Relaxed point defects in NaCa2Cl5 (Cmcm)

Each is one defect in a periodic cell, named by the atoms that it adds and removes. Nearby atoms may have rearranged, and its site needn't be the most stable one. Unless it was free, the lattice is the bulk crystal's, which may come from another functional.

Ga in place of one Ca atom (Ca11Cl30GaNa6, charge +1), relaxed in r2SCAN+rVV10:
48
Lattice="-8.0498 -6.5902 0 8.0498 -6.5902 0 0 0 13.3821" pbc="T T T"
Cl 0.001 -9.016 0.767
Ca -2.688 -8.44 0.809
Ca 2.689 -8.44 0.808
Cl -2.686 -2.431 0.797
Cl 2.688 -2.431 0.796
Ca 0.001 -1.886 0.823
Cl -2.754 -5.911 1.602
Cl 2.752 -5.911 1.601
Cl 0.001 -12.525 1.652
Na 0 -10.394 3.255
Cl -2.645 -9.582 3.365
Cl 2.646 -9.583 3.364
Na -2.675 -3.876 3.354
Na 2.676 -3.877 3.353
Cl 0.001 -2.862 3.431
Cl -2.506 -5.927 5.113
Cl 2.51 -5.928 5.112
Cl 0 -12.219 5.302
Ca -2.684 -8.469 5.876
Ca 2.685 -8.47 5.874
Ca 0.002 -1.743 5.935
Cl -2.686 -2.411 5.967
Cl 2.689 -2.412 5.967
Cl 0 -9.092 6.265
Ga 0.002 -11.248 7.427
Cl -2.483 -10.958 7.377
Cl 2.488 -10.959 7.375
Ca -2.695 -4.786 7.526
Ca 2.697 -4.786 7.526
Cl 0.001 -4.018 7.581
Cl -2.785 -7.325 8.288
Cl 2.784 -7.325 8.287
Cl -0.001 -0.206 8.276
Cl 0.002 -10.288 9.569
Na -2.691 -9.347 10.017
Na 2.691 -9.348 10.016
Cl -2.716 -3.606 10.01
Cl 2.719 -3.607 10.01
Na 0.002 -2.75 10.095
Cl -2.618 -7.296 11.762
Cl 2.623 -7.296 11.761
Cl 0 -0.694 11.774
Cl -2.648 -10.776 12.509
Cl 2.651 -10.776 12.508
Ca 0.001 -11.377 12.605
Ca -2.696 -4.764 12.553
Ca 2.699 -4.764 12.552
Cl 0.001 -4.205 12.573

Ga in place of one Ca atom (Ca11Cl30GaNa6, atomic moments summing to 0.8 μB), loosely relaxed in r2SCAN+rVV10:
48
Lattice="-8.0498 -6.5902 0 8.0498 -6.5902 0 0 0 13.3821" pbc="T T T"
Cl 0.001 -8.991 0.789
Ca 2.688 -8.45 0.814
Ca -2.687 -8.45 0.815
Cl -2.679 -2.416 0.787
Cl 2.681 -2.415 0.787
Ca 0.001 -1.84 0.824
Cl 0.001 -12.479 1.621
Cl -2.745 -5.913 1.596
Cl 2.744 -5.914 1.596
Cl -2.688 -9.584 3.345
Cl 2.69 -9.584 3.345
Na 0.001 -10.392 3.352
Na -2.677 -3.872 3.354
Na 2.678 -3.872 3.353
Cl 0.001 -2.936 3.368
Cl -2.529 -5.913 5.102
Cl 2.532 -5.914 5.102
Cl 0.001 -12.385 5.202
Cl 0.001 -8.984 5.92
Ca -2.658 -8.459 5.888
Ca 2.66 -8.459 5.888
Cl -2.683 -2.394 5.902
Cl 2.685 -2.394 5.901
Ca 0.001 -1.813 5.896
Ga 0.001 -11.408 7.45
Cl -2.626 -10.835 7.445
Cl 2.629 -10.835 7.445
Ca -2.705 -4.746 7.513
Ca 2.707 -4.746 7.513
Cl 0.001 -4.101 7.544
Cl -2.811 -7.282 8.298
Cl 2.811 -7.282 8.298
Cl 0 -0.494 8.289
Cl 0.001 -10.279 9.975
Na -2.629 -9.361 10.002
Na 2.633 -9.361 10.002
Cl -2.693 -3.589 10.035
Cl 2.696 -3.589 10.035
Na 0.002 -2.706 10.037
Cl -2.62 -7.297 11.773
Cl 2.625 -7.298 11.773
Cl 0.002 -0.69 11.785
Ca 0.001 -11.328 12.542
Ca -2.684 -4.759 12.55
Ca 2.685 -4.759 12.55
Cl -2.681 -10.791 12.583
Cl 2.683 -10.791 12.582
Cl 0.001 -4.191 12.598

Ga in place of one Ca atom (Ca23Cl60GaNa12, charge -1), relaxed in r2SCAN+rVV10:
96
Lattice="0 13.1803 0 0 0 -13.3821 -16.0995 0 0" pbc="T T T"
Cl -10.72 4.208 -12.608
Cl -5.382 4.206 -12.606
Ca -13.413 4.726 -12.563
Ca -2.689 4.725 -12.562
Ca -8.051 4.754 -12.58
Cl -13.413 10.774 -12.612
Cl -8.049 10.785 -12.61
Cl -2.686 10.773 -12.611
Ca -10.733 11.343 -12.579
Ca -5.366 11.341 -12.577
Ca 0.001 11.338 -12.568
Cl -0.001 4.209 -12.515
Cl -16.084 0.679 -11.751
Cl -10.642 0.695 -11.795
Cl -5.463 0.692 -11.793
Cl -13.382 7.279 -11.804
Cl -8.049 7.296 -11.806
Cl -2.715 7.278 -11.804
Na -10.713 2.769 -10.056
Na -5.385 2.766 -10.055
Cl -13.352 3.562 -10.067
Cl -8.049 3.613 -10.067
Cl -2.749 3.561 -10.066
Na -8.048 9.353 -10.061
Cl -16.098 10.154 -10.061
Cl -10.725 10.201 -10.059
Cl -5.369 10.199 -10.057
Na -0.001 2.764 -9.998
Na -13.42 9.313 -10.045
Na -2.672 9.311 -10.047
Cl -10.603 0.707 -8.32
Cl -5.496 0.706 -8.319
Cl -0.035 0.685 -8.301
Cl -13.229 7.274 -8.318
Cl -8.049 7.311 -8.318
Cl -2.871 7.272 -8.318
Cl 0 4.484 -7.817
Cl -10.709 4.234 -7.546
Cl -5.391 4.233 -7.546
Ca -13.441 4.718 -7.522
Ca -2.659 4.716 -7.521
Ca -8.05 4.771 -7.545
Cl -13.406 10.791 -7.537
Cl -8.048 10.794 -7.524
Cl -2.687 10.794 -7.526
Ca -16.096 11.36 -7.54
Ca -10.73 11.36 -7.535
Ca -5.366 11.359 -7.534
Cl -0.001 8.927 -5.985
Ca -10.709 1.896 -5.9
Ca -5.394 1.896 -5.898
Cl -13.297 2.459 -5.933
Cl -8.051 2.463 -5.9
Cl -2.808 2.458 -5.929
Ca -13.409 8.45 -5.916
Ca -2.69 8.446 -5.915
Ca -8.05 8.469 -5.895
Cl -10.725 9.029 -5.903
Cl -5.374 9.029 -5.903
Ga 0 1.762 -5.831
Cl -13.38 5.935 -5.108
Cl -8.049 5.937 -5.117
Cl -2.716 5.933 -5.107
Cl -16.024 12.376 -5.112
Cl -10.661 12.523 -5.117
Cl -5.43 12.523 -5.116
Na -13.478 3.835 -3.414
Na -2.621 3.831 -3.413
Na -8.053 3.875 -3.372
Cl -13.417 9.576 -3.369
Cl -8.05 9.609 -3.368
Cl -2.68 9.579 -3.37
Na -10.756 10.472 -3.377
Na -5.344 10.471 -3.377
Cl -10.712 3.009 -3.345
Cl -5.391 3.009 -3.342
Na 0.001 10.432 -3.346
Cl 0 3.308 -3.015
Cl -13.307 5.878 -1.612
Cl -8.052 5.919 -1.624
Cl -2.802 5.877 -1.611
Cl -10.711 12.505 -1.618
Cl -5.393 12.503 -1.617
Cl -0.01 12.504 -1.598
Ca -13.409 8.417 -0.852
Ca -2.69 8.415 -0.852
Ca -8.05 8.455 -0.851
Ca -10.726 1.868 -0.835
Ca -5.377 1.866 -0.833
Ca -0.001 1.875 -0.788
Cl -8.051 2.418 -0.802
Cl -10.731 9.008 -0.823
Cl -5.367 9.007 -0.822
Cl 0 8.974 -0.804
Cl -13.394 2.363 -0.724
Cl -2.707 2.359 -0.72

Ga in place of one Ca atom (Ca11Cl30GaNa6, charge +1), relaxed in HSE06:
48
Lattice="-8.0498 -6.5902 0 8.0498 -6.5902 0 0 0 13.3821" pbc="T T T"
Cl 0.001 -9.007 0.746
Ca -2.692 -8.451 0.805
Ca 2.694 -8.451 0.804
Cl -2.682 -2.434 0.801
Cl 2.684 -2.434 0.801
Ca 0.001 -1.888 0.83
Cl 0.001 -12.529 1.65
Cl -2.765 -5.923 1.596
Cl 2.763 -5.923 1.597
Na 0 -10.365 3.238
Cl -2.642 -9.566 3.369
Cl 2.644 -9.567 3.369
Na -2.692 -3.885 3.356
Na 2.693 -3.885 3.356
Cl 0.001 -2.853 3.429
Cl -2.49 -5.932 5.113
Cl 2.495 -5.932 5.112
Cl 0.001 -12.223 5.298
Ca -2.691 -8.466 5.878
Ca 2.695 -8.465 5.877
Ca 0 -1.759 5.924
Cl -2.684 -2.409 5.968
Cl 2.685 -2.409 5.969
Cl 0.002 -9.096 6.284
Ga 0 -11.27 7.434
Cl -2.484 -10.951 7.38
Cl 2.485 -10.952 7.378
Ca -2.69 -4.774 7.524
Ca 2.693 -4.777 7.523
Cl 0.002 -4.015 7.587
Cl -2.799 -7.307 8.285
Cl 2.797 -7.308 8.284
Cl 0.001 -0.229 8.278
Cl 0.002 -10.282 9.564
Na -2.706 -9.324 10.013
Na 2.708 -9.324 10.012
Cl -2.711 -3.619 10.006
Cl 2.714 -3.619 10.005
Na 0.001 -2.791 10.115
Cl -2.61 -7.287 11.77
Cl 2.616 -7.287 11.769
Cl 0.001 -0.705 11.777
Cl -2.636 -10.779 12.495
Cl 2.638 -10.779 12.493
Ca 0.001 -11.386 12.607
Ca -2.7 -4.756 12.552
Ca 2.702 -4.757 12.552
Cl 0.002 -4.211 12.591

Ga in place of one Ca atom (Ca11Cl30GaNa6, atomic moments summing to 0.8 μB), loosely relaxed in HSE06:
48
Lattice="-8.0498 -6.5902 0 8.0498 -6.5902 0 0 0 13.3821" pbc="T T T"
Cl 0.001 -8.991 0.786
Ca -2.687 -8.458 0.814
Ca 2.689 -8.459 0.813
Cl -2.676 -2.414 0.794
Cl 2.678 -2.414 0.793
Ca 0.001 -1.839 0.832
Cl 0.001 -12.478 1.628
Cl -2.751 -5.922 1.595
Cl 2.749 -5.922 1.595
Cl -2.689 -9.573 3.35
Cl 2.69 -9.573 3.35
Na 0.001 -10.36 3.351
Na -2.694 -3.88 3.356
Na 2.696 -3.88 3.355
Cl 0.001 -2.92 3.376
Cl -2.534 -5.915 5.106
Cl 2.539 -5.915 5.106
Cl 0.002 -12.387 5.205
Cl 0.001 -8.969 5.904
Ca -2.655 -8.461 5.889
Ca 2.656 -8.461 5.889
Cl -2.68 -2.39 5.905
Cl 2.682 -2.39 5.905
Ca 0.001 -1.821 5.892
Ga 0.001 -11.423 7.449
Cl -2.628 -10.84 7.433
Cl 2.631 -10.84 7.433
Ca -2.706 -4.742 7.514
Ca 2.709 -4.742 7.513
Cl 0.002 -4.099 7.551
Cl -2.814 -7.272 8.294
Cl 2.813 -7.272 8.294
Cl 0 -0.494 8.286
Cl 0.001 -10.289 9.984
Na -2.637 -9.357 9.99
Na 2.64 -9.356 9.99
Cl -2.693 -3.6 10.03
Cl 2.695 -3.6 10.03
Na 0.002 -2.73 10.047
Cl -2.622 -7.293 11.772
Cl 2.626 -7.293 11.771
Cl 0.002 -0.693 11.788
Ca 0.001 -11.328 12.543
Cl -2.682 -10.793 12.578
Cl 2.684 -10.794 12.577
Ca -2.683 -4.753 12.551
Ca 2.685 -4.754 12.551
Cl 0.001 -4.19 12.604

Ga in place of one Ca atom (Ca11Cl30GaNa6, charge -1), relaxed in HSE06:
48
Lattice="-8.0498 -6.5902 0 8.0498 -6.5902 0 0 0 13.3821" pbc="T T T"
Ca -2.698 -8.466 0.839
Ca 2.674 -8.467 0.837
Cl -2.686 -2.413 0.795
Cl 2.661 -2.413 0.801
Ca -0.013 -1.849 0.849
Cl -0.012 -8.997 0.869
Cl -0.004 -12.501 1.637
Cl -2.655 -5.927 1.608
Cl 2.623 -5.928 1.609
Cl -2.732 -9.603 3.336
Cl 2.713 -9.605 3.335
Cl -0.01 -3.032 3.331
Na -0.011 -10.421 3.426
Na -2.703 -3.885 3.377
Na 2.685 -3.881 3.375
Cl -0.025 -12.524 5.07
Cl -2.798 -5.931 5.088
Cl 2.78 -5.928 5.086
Cl -0.009 -8.732 5.621
Cl -2.679 -2.381 5.834
Cl 2.66 -2.38 5.83
Ca -2.667 -8.465 5.901
Ca 2.649 -8.46 5.896
Ca -0.009 -1.826 5.862
Cl -0.01 -4.231 7.425
Cl -2.819 -10.701 7.505
Cl 2.797 -10.7 7.501
Ca -2.676 -4.717 7.486
Ca 2.657 -4.716 7.486
Ga -0.008 -11.43 7.563
Cl -2.674 -7.232 8.303
Cl 2.641 -7.236 8.302
Cl 0.019 -0.828 8.298
Na -2.648 -9.343 9.981
Na 2.615 -9.344 9.986
Cl -2.669 -3.631 10.071
Cl 2.649 -3.636 10.076
Na -0.012 -2.792 10.061
Cl -0.017 -9.93 10.366
Cl -2.773 -7.305 11.8
Cl 2.748 -7.301 11.798
Cl -0.011 -0.702 11.81
Ca -0.012 -11.332 12.598
Ca -2.696 -4.769 12.567
Ca 2.67 -4.767 12.572
Cl -0.013 -4.217 12.638
Cl -2.714 -10.829 12.68
Cl 2.69 -10.824 12.668
